Relaxed structures: Fm-3m Pd(111) on Fd-3m SrPd2(111)

4 cells of Pd(111) on 1 of SrPd2(111), with [01-1] along [10-1]; the film is strained by +0.5% and +0.5% in the plane and −0.3% along its normal. The learned potential PET-MAD placed the film on the substrate, for up to three pairs of terminations. DFT then relaxed up to 6 Å on each side of the interface, with the rest of the substrate held and the rest of the film rigid, and the same atoms of each slab alone.

The interface (Pd36Sr6), relaxed in r2SCAN+rVV10:
42
Lattice="5.5391 0 0 -2.7696 4.797 0 0 0 40.32" pbc="T T F"
Sr 0.002 3.2 7.157
Pd 1.374 0.793 8.771
Pd 4.165 0.796 8.77
Pd 2.769 3.214 8.769
Sr -0.001 3.199 10.497
Pd 2.771 1.6 11.015
Sr 2.766 4.796 11.585
Pd 2.77 0 13.269
Pd -1.385 2.398 13.269
Pd 1.385 2.398 13.269
Sr 2.769 4.796 14.992
Pd 0 3.196 15.484
Sr 2.77 1.598 16.139
Pd -0.004 1.615 17.726
Pd -1.38 3.991 17.725
Pd 1.366 3.988 17.725
Sr 2.758 1.6 19.567
Pd 5.523 0.001 19.873
Pd -0.018 3.19 21.916
Pd 1.356 0.788 22.052
Pd 4.147 0.786 22.057
Pd 2.749 3.204 22.052
Pd -0.018 1.605 24.284
Pd 2.751 1.59 24.271
Pd -1.39 3.981 24.281
Pd 1.353 3.981 24.284
Pd 1.363 2.39 26.516
Pd 4.128 2.39 26.514
Pd -0.023 4.793 26.514
Pd 2.748 4.789 26.507
Pd 1.349 0.8 28.738
Pd 4.118 0.8 28.738
Pd -0.036 3.198 28.738
Pd 2.733 3.198 28.738
Pd -0.033 1.599 30.954
Pd 2.736 1.599 30.954
Pd -1.418 3.997 30.954
Pd 1.352 3.997 30.954
Pd 2.735 0.002 33.198
Pd 5.505 0.002 33.198
Pd 1.35 2.401 33.198
Pd 4.12 2.401 33.198

The strained slab of Fm-3m Pd(111) alone (Pd24), relaxed in r2SCAN+rVV10:
24
Lattice="5.5391 0 0 -2.7696 4.797 0 0 0 25.6" pbc="T T F"
Pd 1.362 0.796 7.234
Pd 4.132 0.797 7.235
Pd -0.021 3.195 7.235
Pd 2.748 3.195 7.235
Pd -0.025 1.592 9.479
Pd 2.745 1.593 9.479
Pd -1.41 3.99 9.478
Pd 1.36 3.99 9.479
Pd 1.358 2.39 11.692
Pd 4.128 2.391 11.691
Pd -0.027 4.79 11.692
Pd 2.743 4.789 11.691
Pd 1.359 0.792 13.906
Pd 4.129 0.792 13.906
Pd -0.025 3.19 13.906
Pd 2.744 3.19 13.906
Pd -0.022 1.591 16.122
Pd 2.747 1.591 16.122
Pd -1.407 3.989 16.122
Pd 1.362 3.989 16.122
Pd 1.361 2.393 18.366
Pd 4.131 2.393 18.366
Pd -0.024 4.792 18.366
Pd 2.746 4.792 18.366

The interface (Pd36Sr6), relaxed in r2SCAN+rVV10:
42
Lattice="5.5391 0 0 -2.7696 4.797 0 0 0 40.32" pbc="T T F"
Pd 0.001 0.004 6.998
Sr -0.002 3.192 7.236
Pd 1.393 0.801 9.141
Pd 4.148 0.802 9.141
Pd 2.77 3.19 9.139
Sr -0.002 3.196 10.743
Pd 2.77 1.599 11.36
Sr 2.767 4.794 11.893
Pd 2.77 0 13.589
Pd -1.385 2.398 13.589
Pd 1.385 2.398 13.589
Sr 0 0 15.285
Pd -0.001 3.198 15.806
Sr 2.771 1.598 16.409
Pd 0.011 1.587 18.028
Pd -1.384 3.994 18.034
Pd 1.399 3.991 18.028
Sr 2.801 1.573 19.8
Pd 4.945 0.34 22.091
Pd 0.786 2.74 22.125
Pd 2.156 0.312 22.263
Pd 3.574 2.769 22.262
Pd 0.771 1.148 24.436
Pd 3.565 1.136 24.449
Pd 2.157 3.549 24.435
Pd -0.586 3.531 24.487
Pd -0.603 1.938 26.685
Pd 2.167 1.942 26.672
Pd -1.992 4.343 26.678
Pd 0.786 4.343 26.685
Pd 2.151 0.352 28.905
Pd 4.921 0.352 28.905
Pd 0.766 2.751 28.905
Pd 3.536 2.751 28.905
Pd 0.769 1.151 31.121
Pd 3.539 1.151 31.121
Pd -0.616 3.55 31.121
Pd 2.154 3.55 31.121
Pd -0.617 1.953 33.365
Pd 2.153 1.953 33.365
Pd -2.002 4.352 33.365
Pd 0.768 4.352 33.365
